Relaxed surfaces of SrTiN2 (P4/nmm)

Miller indices refer to the conventional cell with roughly a = 3.9 Å, c = 7.7 Å. A slab's termination, or an adsorbate's site, needn't be the most stable one. Unless it was free, the lattice is the bulk crystal's, which may come from another functional.

A (001) slab with N added as an adsorbate (N9Sr4Ti4, net moment 1 μB), relaxed in RPBE with the first 10 atoms held:
17
Lattice="3.9255 3.9255 0 -3.9255 3.9255 0 0 0 20.7071" pbc="T T F"
Sr 0.981 0.981 6.453
Sr 0.981 4.907 6.453
N -0.981 2.944 6.587
N 2.944 2.944 6.587
Ti -0.981 2.944 8.422
Ti 2.944 2.944 8.422
N -0.981 0.981 9.104
N -2.944 2.944 9.104
N 0.981 2.944 9.104
N -0.981 4.907 9.104
Ti -2.943 4.907 9.761
Ti 0.982 4.906 9.827
N -2.942 4.907 11.642
N 0.982 4.906 11.671
Sr -0.98 2.945 12.034
Sr -0.98 6.868 12.034
N -2.935 4.905 12.949
